Relaxed structures: Y2TeS

In Y2TeS, one S atom in 8 was replaced by N or Se. All runs used one cell of 32 atoms, in which the atoms and the lattice relaxed.

Y2TeS (P63/mmc), relaxed in r2SCAN+SOC:
{"group": "P6_3/mmc", "cell": {"a": 4.056, "c": 13.983}, "sites": [["S", "2a", 0, 0, 0], ["Te", "2c", "1/3", "2/3", 0.25], ["Y", "4f", "1/3", "2/3", 0.6025]]}

N substituting for S in Y2TeS (P63/mmc), 1 in 8, relaxed in r2SCAN:
{"group": "P-3m1", "cell": {"a": 8.053, "c": 13.945}, "sites": [["N", "1a", 0, 0, 0], ["S", "1b", 0, 0, 0.5], ["S", "3e", 0, 0.5, 0], ["S", "3f", 0, 0.5, 0.5], ["Te", "2d", "1/3", "2/3", 0.7569], ["Te", "6i", 0.1661, 0.3323, 0.2497], ["Y", "2d", "1/3", "2/3", 0.102], ["Y", "2d", "1/3", "2/3", 0.3967], ["Y", "6i", 0.1522, 0.3045, 0.9036], ["Y", "6i", 0.1689, 0.3377, 0.6042]]}

N substituting for S in Y2TeS (P63/mmc), 1 in 8, relaxed in PBEsol:
{"group": "P-3m1", "cell": {"a": 7.908, "c": 13.866}, "sites": [["N", "1a", 0, 0, 0], ["S", "1b", 0, 0, 0.5], ["S", "3e", 0, 0.5, 0], ["S", "3f", 0, 0.5, 0.5], ["Te", "2d", "1/3", "2/3", 0.7574], ["Te", "6i", 0.1662, 0.3324, 0.2494], ["Y", "2d", "1/3", "2/3", 0.1024], ["Y", "2d", "1/3", "2/3", 0.396], ["Y", "6i", 0.1532, 0.3064, 0.903], ["Y", "6i", 0.1686, 0.3372, 0.6048]]}

N substituting for S in Y2TeS (P63/mmc), 1 in 8, relaxed in r2SCAN+SOC:
{"group": "P-3m1", "cell": {"a": 8.052, "c": 13.944}, "sites": [["N", "1a", 0, 0, 0], ["S", "1b", 0, 0, 0.5], ["S", "3e", 0, 0.5, 0], ["S", "3f", 0, 0.5, 0.5], ["Te", "2d", "1/3", "2/3", 0.7569], ["Te", "6i", 0.1661, 0.3323, 0.2497], ["Y", "2d", "1/3", "2/3", 0.102], ["Y", "2d", "1/3", "2/3", 0.3967], ["Y", "6i", 0.1523, 0.3045, 0.9036], ["Y", "6i", 0.1689, 0.3377, 0.6042]]}

N substituting for S in Y2TeS (P63/mmc), 1 in 8, relaxed in HSE06:
{"group": "P-3m1", "cell": {"a": 8.006, "c": 13.914}, "sites": [["N", "1a", 0, 0, 0], ["S", "1b", 0, 0, 0.5], ["S", "3e", 0, 0.5, 0], ["S", "3f", 0, 0.5, 0.5], ["Te", "2d", "1/3", "2/3", 0.7569], ["Te", "6i", 0.1661, 0.3323, 0.2497], ["Y", "2d", "1/3", "2/3", 0.1019], ["Y", "2d", "1/3", "2/3", 0.3968], ["Y", "6i", 0.1525, 0.305, 0.9036], ["Y", "6i", 0.1687, 0.3374, 0.604]]}

Se substituting for S in Y2TeS (P63/mmc), 1 in 8, relaxed in r2SCAN:
{"group": "P-3m1", "cell": {"a": 8.137, "c": 14.009}, "sites": [["S", "1b", 0, 0, 0.5], ["S", "3e", 0, 0.5, 0], ["S", "3f", 0, 0.5, 0.5], ["Se", "1a", 0, 0, 0], ["Te", "2d", "1/3", "2/3", 0.7462], ["Te", "6i", 0.1669, 0.3338, 0.2501], ["Y", "2d", "1/3", "2/3", 0.1026], ["Y", "2d", "1/3", "2/3", 0.3977], ["Y", "6i", 0.1657, 0.3314, 0.602], ["Y", "6i", 0.1723, 0.3446, 0.8951]]}

Se substituting for S in Y2TeS (P63/mmc), 1 in 8, relaxed in PBEsol:
{"group": "P-3m1", "cell": {"a": 7.995, "c": 13.925}, "sites": [["S", "1b", 0, 0, 0.5], ["S", "3e", 0, 0.5, 0], ["S", "3f", 0, 0.5, 0.5], ["Se", "1a", 0, 0, 0], ["Te", "2d", "1/3", "2/3", 0.7463], ["Te", "6i", 0.1669, 0.3337, 0.2502], ["Y", "2d", "1/3", "2/3", 0.1033], ["Y", "2d", "1/3", "2/3", 0.3972], ["Y", "6i", 0.1659, 0.3317, 0.6024], ["Y", "6i", 0.1719, 0.3439, 0.8945]]}

Se substituting for S in Y2TeS (P63/mmc), 1 in 8, relaxed in r2SCAN+SOC:
{"group": "P-3m1", "cell": {"a": 8.136, "c": 14.011}, "sites": [["S", "1b", 0, 0, 0.5], ["S", "3e", 0, 0.5, 0], ["S", "3f", 0, 0.5, 0.5], ["Se", "1a", 0, 0, 0], ["Te", "2d", "1/3", "2/3", 0.7462], ["Te", "6i", 0.1669, 0.3339, 0.2501], ["Y", "2d", "1/3", "2/3", 0.1026], ["Y", "2d", "1/3", "2/3", 0.3977], ["Y", "6i", 0.1657, 0.3314, 0.6019], ["Y", "6i", 0.1723, 0.3446, 0.8951]]}

Se substituting for S in Y2TeS (P63/mmc), 1 in 8, relaxed in HSE06:
{"group": "P-3m1", "cell": {"a": 8.09, "c": 13.986}, "sites": [["S", "1b", 0, 0, 0.5], ["S", "3e", 0, 0.5, 0], ["S", "3f", 0, 0.5, 0.5], ["Se", "1a", 0, 0, 0], ["Te", "2d", "1/3", "2/3", 0.7464], ["Te", "6i", 0.1669, 0.3338, 0.2502], ["Y", "2d", "1/3", "2/3", 0.1026], ["Y", "2d", "1/3", "2/3", 0.3978], ["Y", "6i", 0.1658, 0.3315, 0.6019], ["Y", "6i", 0.1721, 0.3443, 0.8952]]}
